Relaxed surfaces of Y2Ir3Al9 (Cmcm)

Miller indices refer to the conventional cell with roughly a = 13.0 Å, b = 7.6 Å, c = 9.4 Å. A slab's termination, or an adsorbate's site, needn't be the most stable one. Unless it was free, the lattice is the bulk crystal's, which may come from another functional.

A (001) slab (36 Al, 12 Ir and 8 Y atoms), relaxed in r2SCAN with the first 28 atoms held:
56
Lattice="7.5126 0 0 -3.6989 6.5389 0 0 0 32.5088" pbc="T T F"
Y 2.448 0.035 12.368
Y -1.175 2.148 12.368
Al 3.29 2.955 12.368
Al 0.952 4.319 12.368
Al 3.318 5.688 12.368
Al 5.042 4.347 14.033
Al 1.301 6.529 14.033
Al 1.272 2.181 14.268
Ir 0 0 14.728
Ir 3.835 2.145 14.728
Ir -0.021 4.394 14.728
Al 2.541 4.358 15.187
Al 2.513 0.01 15.422
Al -1.229 2.192 15.422
Al 0.496 0.851 17.087
Al 2.861 2.22 17.087
Al 0.524 3.583 17.087
Y 4.989 4.39 17.087
Y 1.365 6.504 17.087
Al 2.513 0.01 18.752
Al -1.229 2.192 18.752
Al 2.541 4.358 18.987
Ir 0 0 19.446
Ir 3.835 2.145 19.446
Ir -0.021 4.394 19.446
Al 1.272 2.181 19.906
Al 5.042 4.347 20.14
Al 1.301 6.529 20.14
Al 0.487 0.835 7.567
Al 2.85 2.198 7.636
Al 0.51 3.562 7.636
Y 5.001 4.383 7.565
Y 1.353 6.511 7.565
Al 2.498 0.017 9.323
Al -1.215 2.182 9.323
Al 2.54 4.355 9.554
Ir 3.849 2.146 10.041
Ir -0.028 4.407 10.041
Ir 3.807 6.528 10.031
Al 1.272 2.181 10.417
Al 5.041 4.346 10.685
Al 1.301 6.527 10.685
Al 3.299 2.981 21.8
Al 0.97 4.339 21.8
Al 3.311 5.677 21.819
Y 2.456 0.021 21.853
Y -1.191 2.148 21.853
Al 5.028 4.343 23.763
Al 1.304 6.515 23.763
Al 1.276 2.188 23.877
Ir 0.024 0.041 24.057
Ir 3.797 2.126 24.061
Ir -0.019 4.352 24.061
Al 2.544 4.362 24.57
Al 6.258 2.168 24.87
Al -1.194 6.514 24.87

A (001) slab (72 Al, 24 Ir and 16 Y atoms), relaxed in r2SCAN:
112
Lattice="7.5697 0 0 0 12.979 0 0 0 34.1738" pbc="T T F"
Al 4.823 6.489 7.556
Y 2.579 4.553 7.816
Al 7.139 5.202 7.836
Al 7.139 7.777 7.836
Y 2.579 8.426 7.816
Al 1.275 2.087 9.347
Al 5.09 4.247 9.274
Al 5.09 8.732 9.274
Al 1.275 10.892 9.347
Al 5.047 0 9.529
Al 1.266 6.489 9.874
Ir 3.745 2.236 10.017
Ir 3.767 6.489 10.02
Ir 3.745 10.743 10.017
Ir 0.036 4.234 10.055
Ir 0.036 8.745 10.055
Ir 0.042 0 10.165
Al 2.57 0 10.428
Al 6.252 6.489 10.418
Al 6.277 2.132 10.49
Al 6.277 10.847 10.49
Al 2.54 4.276 10.792
Al 2.54 8.703 10.792
Al 6.517 0 12.392
Al 4.198 1.355 12.352
Y 1.213 2.051 12.386
Y 5.09 4.357 12.354
Al 0.425 5.124 12.382
Al 2.852 6.489 12.377
Al 0.425 7.855 12.382
Y 5.09 8.622 12.354
Y 1.213 10.928 12.386
Al 4.198 11.624 12.352
Al 2.517 4.309 14.012
Al 2.517 8.67 14.012
Al 6.273 2.149 14.07
Al 6.273 10.83 14.07
Al 2.523 0 14.274
Al 6.3 6.489 14.284
Ir 3.773 2.23 14.735
Ir 7.563 4.257 14.716
Ir 3.784 6.489 14.712
Ir 7.563 8.722 14.716
Ir 3.773 10.749 14.735
Ir 7.556 0 14.757
Al 5.028 0 15.221
Al 1.262 6.489 15.177
Al 1.264 2.164 15.431
Al 5.05 4.319 15.42
Al 5.05 8.66 15.42
Al 1.264 10.815 15.431
Al 0.974 0 17.101
Al 3.352 1.355 17.097
Y 6.297 2.099 17.106
Y 2.512 4.391 17.068
Al 7.137 5.134 17.076
Al 4.759 6.489 17.073
Al 7.137 7.845 17.076
Y 2.512 8.588 17.068
Y 6.297 10.88 17.106
Al 3.352 11.624 17.097
Al 5.049 4.325 18.743
Al 5.049 8.654 18.743
Al 1.265 2.171 18.753
Al 1.265 10.808 18.753
Al 5.047 0 18.997
Al 1.243 6.489 18.953
Ir 7.558 4.259 19.439
Ir 3.771 6.489 19.417
Ir 7.558 8.72 19.439
Ir 7.569 0 19.462
Ir 3.778 2.232 19.458
Ir 3.778 10.747 19.458
Al 2.515 0 19.89
Al 6.308 6.489 19.899
Al 2.488 4.34 20.104
Al 2.488 8.639 20.104
Al 6.301 2.18 20.162
Al 6.301 10.799 20.162
Al 6.637 0 21.797
Al 4.21 1.365 21.791
Y 1.305 2.133 21.819
Y 4.998 4.439 21.788
Al 0.413 5.134 21.822
Al 2.732 6.489 21.782
Al 0.413 7.845 21.822
Y 4.998 8.54 21.788
Y 1.305 10.846 21.819
Al 4.21 11.614 21.791
Al 6.324 2.214 23.381
Al 6.324 10.765 23.381
Al 2.492 4.357 23.684
Al 6.355 6.489 23.745
Al 2.492 8.622 23.684
Al 2.467 0 23.756
Ir 3.827 6.489 24.009
Ir 3.821 2.256 24.119
Ir 3.821 10.723 24.119
Ir 7.552 0 24.154
Ir 7.53 4.253 24.157
Ir 7.53 8.726 24.157
Al 5.051 0 24.3
Al 1.262 6.489 24.645
Al 5.06 4.402 24.827
Al 5.06 8.577 24.827
Al 1.305 2.242 24.9
Al 1.305 10.737 24.9
Al 3.354 1.287 26.338
Al 3.354 11.692 26.338
Y 6.364 1.936 26.358
Y 6.364 11.043 26.358
Al 1.038 0 26.618
